Relaxed surfaces of La3Ba2Zn4 (I4/mmm)

Miller indices refer to the conventional cell with roughly a = 3.9 Å, c = 37.4 Å. A slab's termination, or an adsorbate's site, needn't be the most stable one. Unless it was free, the lattice is the bulk crystal's, which may come from another functional.

A (001) slab (2 Ba, 3 La and 4 Zn atoms, net moment 0.6 μB), relaxed in r2SCAN+rVV10:
9
Lattice="3.8343 0 0 0 3.8343 0 0 0 30.7267" pbc="T T F"
Ba 0 0 7.922
Zn 1.917 1.917 9.983
La 0 0 11.733
Zn 1.917 1.917 13.527
La 0 0 15.363
Zn 1.917 1.917 17.2
La 0 0 18.993
Zn 1.917 1.917 20.744
Ba 0 0 22.804

A (111) slab (16 Ba, 24 La and 32 Zn atoms, net moment 1.5 μB), relaxed in r2SCAN+rVV10 with the first 28 atoms held:
72
Lattice="5.4225 0 0 -2.7112 37.719 0 0 0 26.3377" pbc="T T F"
La 2.711 37.329 11.141
Zn 2.711 1.454 11.274
La 0 3.223 11.401
Zn 2.711 4.935 11.524
Ba 0 7.054 11.677
Ba 2.711 10.928 11.956
Zn 0 13.047 12.109
La 2.711 14.759 12.232
Zn 0 16.529 12.36
La 2.711 18.372 12.493
Zn 0 20.216 12.626
La 2.711 21.985 12.753
Zn 0 23.697 12.877
Ba 2.711 25.816 13.029
Ba 0 29.69 13.308
Zn 2.711 31.809 13.461
La 0 33.521 13.584
Zn 2.711 35.291 13.712
La 0 37.134 13.845
Zn 0 1.259 13.978
La 2.711 3.029 14.105
Zn 0 4.74 14.229
Ba 2.711 6.859 14.381
Ba 0 10.733 14.661
Zn 2.711 12.853 14.813
La 0 14.564 14.937
Zn 2.711 16.334 15.064
La 0 18.177 15.197
Ba 0 30.371 7.454
Zn 2.711 32.367 8.202
La 0 34.03 8.274
Zn 2.711 35.64 8.516
Ba 2.711 7.176 8.634
La 0 37.529 8.598
Zn 0 1.646 8.709
La 2.711 3.374 8.796
Zn 0 5.038 8.923
Ba 0 11.249 8.927
Zn 2.711 13.316 9.52
La 0 14.993 9.632
Zn 2.711 16.729 9.794
Ba 0 25.977 9.837
La 0 18.557 9.942
Zn 2.711 20.398 10.063
La 0 22.137 10.158
Zn 2.711 23.818 10.294
Ba 2.711 29.855 10.487
Zn 0 32.016 10.603
La 2.711 33.649 11.02
Zn 0 35.509 11.041
Zn 2.711 19.998 15.297
La 0 21.857 15.317
Zn 2.711 23.49 15.735
Ba 0 25.651 15.851
Zn 0 31.689 16.044
La 2.711 33.369 16.179
Zn 0 35.109 16.275
La 2.711 36.95 16.395
Zn 2.711 1.059 16.543
Ba 2.711 29.53 16.5
La 0 2.794 16.706
Zn 2.711 4.471 16.817
Ba 0 6.538 17.411
Zn 0 12.749 17.415
La 2.711 14.414 17.541
Zn 0 16.142 17.629
Ba 2.711 10.611 17.703
La 2.711 17.977 17.74
Zn 0 19.867 17.821
La 2.711 21.477 18.064
Zn 0 23.14 18.136
Ba 2.711 25.136 18.883

A (2 1 17) slab (16 Ba, 24 La and 32 Zn atoms, net moment 0.9 μB), relaxed in r2SCAN+rVV10 with the first 32 atoms held:
72
Lattice="8.5736 0 0 0.8574 23.7966 0 0 0 29.0088" pbc="T T F"
Zn 4.287 19.84 12.017
Zn 6.002 11.009 12.352
La 1.715 17.854 12.471
Zn 5.144 0.903 12.59
Zn 7.716 15.868 12.925
Ba 3.429 8.804 12.976
La 3.429 22.818 12.963
Ba 4.287 4.158 13.322
La 5.144 13.941 13.335
Zn 0.857 20.891 13.372
Zn 2.572 12.059 13.708
La 6.859 18.905 13.827
Zn 1.715 1.954 13.945
La 7.716 0.072 14.319
Ba 8.574 9.854 14.332
Zn 4.287 16.919 14.281
Ba 0.857 5.209 14.677
La 1.715 14.991 14.69
Zn 6.002 21.941 14.728
Zn 7.716 13.109 15.063
La 3.429 19.955 15.182
Zn 6.859 3.004 15.301
Zn 0.857 17.969 15.636
La 4.287 1.122 15.674
Ba 5.144 10.904 15.687
Ba 6.002 6.259 16.033
La 6.859 16.041 16.045
Zn 2.572 22.991 16.083
Zn 4.287 14.159 16.419
La 8.574 21.005 16.538
Zn 3.429 4.054 16.656
Zn 6.002 19.019 16.992
Ba 1.983 22.96 7.626
Zn 7.789 21.229 8.801
Ba 5.956 0.551 8.951
La 5.146 19.694 8.982
Zn 2.669 17.61 9.571
La 8.577 16.019 9.897
Zn 4.23 22.457 9.949
Zn 6.086 13.913 10.445
La 1.706 20.529 10.37
Ba 2.574 1.943 10.516
Zn 7.614 18.883 10.582
La 3.54 12.084 10.756
Ba 7.145 7.983 11.031
Zn 0.909 23.536 11.002
Zn 1.05 10.16 11.229
La 5.16 16.814 11.186
Zn 2.534 14.964 11.434
La 6.858 21.819 11.72
Ba 7.698 2.973 11.88
La 8.586 12.922 12.011
La 0.845 2.141 16.998
Ba 1.733 12.09 17.128
La 3.43 17.041 17.289
Zn 6.897 0.099 17.575
Zn 8.381 4.903 17.78
La 5.128 22.046 17.823
Ba 2.286 7.08 17.978
Zn 0.805 15.323 18.007
La 5.891 2.979 18.253
Zn 2.675 19.976 18.427
Ba 6.857 13.12 18.492
Zn 3.345 1.149 18.564
La 8.582 18.33 18.639
Zn 6.058 16.403 19.06
La 1.712 22.84 19.111
Zn 7.62 21.25 19.438
La 5.142 19.166 20.027
Ba 3.475 14.512 20.058
Zn 2.5 17.631 20.208
Ba 8.305 15.899 21.383

A (116) slab (10 Ba, 15 La and 20 Zn atoms, net moment 2.8 μB), relaxed in r2SCAN+rVV10 with the first 27 atoms held:
45
Lattice="5.4225 0 0 0 20.4939 0 0 0 31.6783" pbc="T T F"
La 0 17.363 12.3
Zn 0 11.265 12.617
Ba 0 5.035 12.877
Zn 2.711 18.938 12.981
La 2.711 12.962 13.351
Zn 2.711 6.985 13.72
Ba 0 0.394 13.824
Zn 0 14.658 14.084
La 0 8.561 14.401
La 2.711 16.287 14.788
Zn 2.711 10.189 15.106
Ba 2.711 3.959 15.366
Zn 0 17.862 15.469
La 0 11.886 15.839
Zn 0 5.909 16.209
Ba 2.711 19.812 16.313
Zn 2.711 13.582 16.573
La 2.711 7.484 16.89
La 0 15.211 17.277
Zn 0 9.113 17.594
Ba 0 2.883 17.854
Zn 2.711 16.786 17.958
La 2.711 10.81 18.328
Zn 2.711 4.833 18.697
Ba 0 18.736 18.801
Zn 0 12.506 19.061
La 0 6.408 19.379
Ba 0 7.702 7.52
Zn 2.711 9.244 8.921
La 0 10.794 9.56
Ba 2.711 6.133 10.246
Zn 2.711 12.256 10.327
Zn 0 8.095 11.032
La 0 14.008 11.015
Zn 2.711 15.687 11.735
La 2.711 9.542 11.995
La 2.711 14.229 19.684
Zn 2.711 8.084 19.943
Zn 0 15.676 20.646
La 0 9.763 20.664
Zn 2.711 11.515 21.351
Ba 2.711 17.638 21.433
La 0 12.977 22.118
Zn 2.711 14.527 22.757
Ba 0 16.069 24.159

A (107) slab (8 Ba, 12 La and 16 Zn atoms, net moment 1.1 μB), relaxed in r2SCAN+rVV10 with the first 12 atoms held:
36
Lattice="3.8343 0 0 -1.9171 23.107 0 0 0 28.2438" pbc="T T F"
Zn 0 16.818 12.074
La 1.917 14.2 12.561
Zn 0 11.582 13.049
La 1.917 9.024 13.579
Ba 1.917 22.502 13.774
Zn 0 6.513 14.143
Zn 0 19.659 14.101
Ba 1.917 3.67 14.469
La 1.917 17.149 14.665
Zn 0 14.591 15.195
La 1.917 11.973 15.683
Zn 0 9.355 16.17
Ba 1.917 8.849 7.984
Zn 0 11.754 8.212
La 1.917 20.88 8.566
Zn 0 18.632 9.343
La 1.917 16.165 9.545
Zn 0 13.652 10.038
Ba 0 1.476 10.307
La 1.917 11.189 10.566
Zn 0 8.683 10.83
Zn 0 21.864 10.815
Ba 1.917 5.929 11.193
La 1.917 19.374 11.736
La 1.917 6.798 16.508
Ba 1.917 20.244 17.051
Zn 0 4.309 17.429
Zn 0 17.49 17.414
La 1.917 14.984 17.678
Ba 1.917 1.59 17.937
Zn 0 12.521 18.206
La 1.917 10.008 18.698
Zn 0 7.541 18.901
La 1.917 5.293 19.678
Zn 0 14.418 20.031
Ba 1.917 17.324 20.26

A (215) slab (14 Ba, 21 La and 28 Zn atoms, net moment 0.3 μB), relaxed in r2SCAN+rVV10 with the first 25 atoms held:
63
Lattice="8.5736 0 0 -4.2868 19.293 0 0 0 27.441" pbc="T T F"
Zn 7.716 0.675 11.623
Zn 4.287 8.063 11.698
La 1.715 2.667 12.049
Ba 0.857 14.302 12.035
Ba -1.715 10.325 12.062
Zn 3.429 16.564 12.399
Zn 4.287 4.659 12.474
La 6.859 6.58 12.916
La -2.572 18.428 12.854
Zn 4.287 1.056 13.295
Zn 0.857 8.444 13.37
La 6.859 3.048 13.721
Ba 3.429 10.706 13.734
Ba -2.572 14.683 13.707
Zn 0.857 5.04 14.146
Zn 0 16.945 14.071
La 2.572 18.809 14.525
La 3.429 6.961 14.587
Zn 0.857 1.437 14.967
Zn 6.002 8.825 15.042
La 3.429 3.429 15.392
Ba 0 11.087 15.406
Ba 2.572 15.064 15.379
Zn -3.429 17.326 15.743
Zn 6.002 5.421 15.818
Ba -0.575 17.375 7.712
La 0.16 5.584 8.13
Ba 5.455 9.212 8.266
Zn 2.739 7.139 8.589
Zn 1.984 19.178 8.742
La 0.269 1.897 8.896
Zn 2.556 4.071 9.343
Zn 1.99 16.04 9.338
La 5.207 5.792 9.702
La 4.471 17.786 9.725
Ba 4.634 13.902 9.882
Zn 2.738 0.313 9.998
Zn -0.836 7.653 10.093
Ba 1.731 9.898 10.056
La 5.171 2.308 10.41
Zn -0.814 4.233 10.751
Zn -1.62 16.233 10.768
La 1.716 6.258 11.383
La 0.856 18.042 11.352
La 0.001 7.347 16.089
La -0.859 19.131 16.058
Zn 5.958 1.863 16.69
Zn 2.477 9.156 16.673
La -0.027 3.788 17.031
Zn 1.693 17.737 17.348
Zn 2.406 5.783 17.443
Ba -0.874 15.491 17.385
Ba 4.797 11.487 17.559
La -0.062 0.304 17.739
La 4.96 7.604 17.717
Zn 2.588 2.026 18.098
Zn -1.133 9.349 18.103
La 4.875 4.199 18.546
Zn -1.127 6.211 18.699
Zn -1.882 18.25 18.852
Ba 3.976 16.177 19.175
La 4.984 0.512 19.311
Ba 1.432 8.014 19.729

A (114) slab (8 Ba, 12 La and 16 Zn atoms, net moment 2.8 μB), relaxed in r2SCAN+rVV10 with the first 16 atoms held:
36
Lattice="5.4225 0 0 2.7112 19.5767 0 0 0 27.7499" pbc="T T F"
La 5.422 12.341 11.569
Ba 5.422 4.167 12.034
Zn 2.711 14.046 12.06
La 5.422 15.822 12.572
Ba 2.711 7.9 13.11
Zn 2.711 17.598 13.084
La 5.422 19.303 13.576
Zn 5.422 9.941 13.699
Zn 5.422 1.375 14.051
La 2.711 11.59 14.174
Ba 2.711 3.416 14.64
Zn 5.422 13.295 14.666
La 2.711 15.071 15.178
Ba 5.422 7.149 15.715
Zn 5.422 16.847 15.689
La 2.711 18.552 16.181
Ba 2.711 9.827 7.517
Zn 5.422 11.579 8.587
La 2.711 13.231 9.026
Zn 5.422 14.822 9.603
La 2.711 16.574 10.117
Ba 5.422 8.699 10.399
Zn 5.422 18.335 10.629
Zn 2.711 10.769 10.932
La 5.422 0.453 11.08
Zn 2.711 2.041 11.598
Zn 2.711 9.275 16.152
La 5.422 10.863 16.67
Zn 2.711 0.547 16.817
Zn 2.711 12.558 17.121
Ba 5.422 2.617 17.351
La 5.422 14.319 17.633
Zn 2.711 16.07 18.147
La 5.422 17.662 18.723
Zn 2.711 19.314 19.163
Ba 2.711 1.489 20.233

A (112) slab (8 Ba, 12 La and 16 Zn atoms, net moment 0.8 μB), relaxed in r2SCAN+rVV10 with the first 16 atoms held:
36
Lattice="5.4225 0 0 0 19.0051 0 0 0 25.9799" pbc="T T F"
Zn 0 12.561 10.887
La 2.711 14.259 11.131
Zn 0 16.016 11.385
La 2.711 17.845 11.648
Zn 0 0.669 11.912
La 2.711 2.425 12.165
Zn 0 4.124 12.41
Ba 2.711 6.227 12.713
Ba 0 10.071 13.267
Zn 2.711 12.174 13.57
La 0 13.872 13.815
Zn 2.711 15.629 14.068
La 0 17.458 14.332
Zn 2.711 0.282 14.595
La 0 2.038 14.848
Zn 2.711 3.737 15.093
Ba 0 11.101 7.516
Zn 2.711 13.043 8.295
La 0 14.702 8.539
Zn 2.711 16.404 8.84
La 0 18.216 9.128
Zn 2.711 1.042 9.365
La 0 2.769 9.583
Ba 0 6.614 9.576
Zn 2.711 4.422 9.84
Ba 2.711 10.452 10.49
Ba 0 5.845 15.49
Zn 0 11.875 16.14
Ba 2.711 9.684 16.404
La 2.711 13.529 16.397
Zn 0 15.256 16.615
La 2.711 17.087 16.852
Zn 0 18.898 17.14
La 2.711 1.596 17.441
Zn 0 3.255 17.685
Ba 2.711 5.197 18.464

A (2 1 15) slab (16 Ba, 24 La and 32 Zn atoms, net moment 0.1 μB), relaxed in r2SCAN+rVV10 with the first 30 atoms held:
72
Lattice="8.5736 0 0 -4.2868 22.7867 0 0 0 28.471" pbc="T T F"
Ba 2.572 0.794 12.147
Ba 1.715 5.452 12.078
La 0 14.517 12.112
Zn 6.002 12.507 12.447
Zn 4.287 21.343 12.638
La 3.429 10.558 12.741
La 1.715 19.443 12.899
Zn 0.857 8.658 13.002
Zn -0.857 17.494 13.192
Ba 6.859 6.42 13.493
La 5.144 15.484 13.528
Ba 7.716 1.762 13.562
Zn 2.572 13.475 13.863
Zn 0.857 22.311 14.053
La 0 11.526 14.157
La -1.715 20.41 14.314
Zn 6.002 9.625 14.417
Zn 4.287 18.462 14.608
Ba 3.429 7.388 14.909
La 1.715 16.452 14.943
Ba 4.287 2.73 14.978
Zn -0.857 14.443 15.279
Zn 1.715 0.492 15.469
La 5.144 12.494 15.572
La 3.429 21.378 15.73
Zn 2.572 10.593 15.833
Zn 0.857 19.429 16.024
Ba 0 8.355 16.324
Ba 0.857 3.697 16.393
La -1.715 17.42 16.359
Ba 0.287 19.952 7.58
Zn -2.478 18.186 8.672
La 3.457 16.604 8.759
Ba -3.438 21.314 9.037
Zn 0.972 14.496 9.212
La -1.681 12.851 9.437
Zn 4.402 10.698 9.869
Zn 2.56 19.323 9.859
Ba 5.477 4.813 10.01
La 1.851 8.868 10.042
La 0.033 17.373 10.194
Zn -2.633 15.679 10.279
Zn -0.65 6.954 10.415
Ba 1.678 22.526 10.645
La 3.474 13.563 10.757
Zn 0.86 11.711 10.9
Zn -0.828 20.312 11.033
La -1.654 9.661 11.358
Zn 4.372 7.749 11.497
La -3.436 18.526 11.597
Zn 2.63 16.495 11.816
Zn 4.229 15.442 16.655
La 1.721 13.41 16.874
Zn 6.773 1.401 16.974
La -0.061 22.276 17.113
Zn -0.887 11.624 17.438
Zn -2.575 20.225 17.571
La 3.385 18.373 17.714
Ba 5.181 9.41 17.826
Zn 3.222 2.195 18.056
Zn 0.918 16.257 18.192
La -1.747 14.563 18.277
La 0.721 0.281 18.429
Ba 5.669 4.337 18.461
Zn 4.299 12.613 18.612
Zn 2.457 21.238 18.602
La -0.034 19.085 19.034
Zn -2.687 17.441 19.259
Ba 1.724 10.622 19.434
La 3.402 15.333 19.712
Zn 0.764 13.75 19.798
Ba -2.002 11.984 20.891

A (113) slab (16 Ba, 24 La and 32 Zn atoms, net moment 1.1 μB), relaxed in r2SCAN+rVV10 with the first 32 atoms held:
72
Lattice="5.4225 0 0 2.7112 38.4906 0 0 0 28.2292" pbc="T T F"
Ba 5.422 9.372 11.875
Zn 5.422 22.458 11.93
La 2.711 36.199 12.127
Zn 2.711 11.449 12.324
Ba 2.711 24.535 12.379
Zn 5.422 38.005 12.518
La 5.422 13.126 12.687
La 5.422 1.249 12.893
Zn 2.711 14.861 13.062
Ba 5.422 28.331 13.2
Zn 2.711 2.926 13.255
La 5.422 16.667 13.452
Zn 2.711 30.408 13.649
Ba 5.422 5.003 13.704
Zn 2.711 18.473 13.843
La 5.422 32.085 14.012
La 5.422 20.208 14.218
Zn 2.711 33.82 14.387
Ba 2.711 8.799 14.525
Zn 2.711 21.885 14.58
La 5.422 35.626 14.777
Zn 5.422 10.876 14.974
Ba 5.422 23.962 15.029
Zn 2.711 37.432 15.168
La 2.711 12.553 15.337
La 2.711 0.676 15.543
Zn 5.422 14.288 15.712
Ba 2.711 27.758 15.85
Zn 5.422 2.354 15.905
La 2.711 16.094 16.102
Zn 5.422 29.835 16.299
Ba 2.711 4.43 16.354
Ba 5.422 29.931 7.472
Zn 2.711 31.708 8.515
Ba 2.711 10.188 8.921
La 5.422 33.364 8.864
Zn 2.711 34.927 9.285
La 5.422 36.77 9.636
Zn 5.422 12.081 9.797
Zn 5.422 0.081 10
La 2.711 13.742 10.132
La 2.711 1.768 10.335
Ba 2.711 28.901 10.434
Ba 2.711 5.606 10.623
Zn 5.422 15.436 10.554
Zn 5.422 3.401 10.715
Zn 5.422 30.986 10.84
La 2.711 17.217 10.954
Zn 5.422 19.016 11.335
La 2.711 32.586 11.482
La 2.711 20.769 11.68
Zn 5.422 34.432 11.797
Zn 5.422 17.861 16.432
La 2.711 31.524 16.55
La 2.711 19.707 16.747
Zn 5.422 33.277 16.894
La 2.711 35.076 17.275
Zn 5.422 21.307 17.39
Zn 2.711 10.401 17.515
Ba 5.422 8.197 17.606
Zn 5.422 36.857 17.675
Ba 2.711 23.392 17.795
La 5.422 12.034 17.895
La 5.422 0.06 18.097
Zn 2.711 13.722 18.229
Zn 2.711 1.722 18.432
La 5.422 15.523 18.593
Zn 2.711 17.366 18.944
Ba 5.422 3.614 19.308
La 5.422 18.929 19.365
Zn 2.711 20.585 19.714
Ba 5.422 22.362 20.757
